Relaxed structures from a DFT study of gaseous AlH2(tBu); name: (tert-butyl)dihydridoaluminium

They can include metastable forms and fragments. An ion may have rearranged or come apart. Learned potentials proposed many of the starting structures.

The neutral form of AlH2(tBu) (1 Al, 4 C and 11 H atoms, singlet), relaxed in ωB97X-D3(BJ):
16
pbc="F F F"
Al -0.752 -1.725 0.52
H -0.809 -2.137 2.056
H -1.168 -2.784 -0.593
C 1.468 -0.208 -0.136
C -0.05 0.031 -0.002
C -0.614 0.497 -1.351
C -0.304 1.092 1.078
H 1.987 0.725 -0.43
H 1.924 -0.541 0.813
H 1.706 -0.962 -0.908
H -0.13 1.437 -1.679
H -0.452 -0.251 -2.146
H -1.699 0.691 -1.299
H 0.084 0.78 2.062
H -1.38 1.305 1.201
H 0.189 2.048 0.816

The cation of AlH2(tBu) (1 Al, 4 C and 11 H atoms, charge +1, doublet), relaxed in ωB97X-D3(BJ):
16
pbc="F F F"
Al -1.073 -1.523 0.454
H -1.086 -1.683 2.003
H -1.635 -2.152 -0.854
C 1.179 -0.769 0.089
C 0.062 0.261 -0.049
C -0.348 0.642 -1.442
C -0.079 1.277 1.043
H 2.065 -0.379 -0.449
H 1.473 -0.96 1.131
H 0.998 -1.733 -0.446
H 0.366 1.41 -1.803
H -0.314 -0.198 -2.151
H -1.345 1.108 -1.47
H 0.029 0.846 2.049
H -1.027 1.831 0.973
H 0.734 2.023 0.922

The anion of AlH2(tBu) (1 Al, 4 C and 11 H atoms, charge -1, doublet), relaxed in ωB97X-D3(BJ):
16
pbc="F F F"
Al -0.77 -1.845 0.499
H 0.26 -2.976 -0.096
H -0.849 -1.908 2.138
C -0.008 0.118 -1.579
C -0.11 0.001 -0.055
C -1.029 1.103 0.481
C 1.288 0.182 0.552
H 0.414 1.102 -1.89
H -0.996 0.015 -2.059
H 0.643 -0.669 -2
H -2.045 1.024 0.054
H -1.133 1.042 1.579
H -0.642 2.118 0.238
H 1.263 0.109 1.654
H 1.724 1.175 0.294
H 1.989 -0.591 0.19
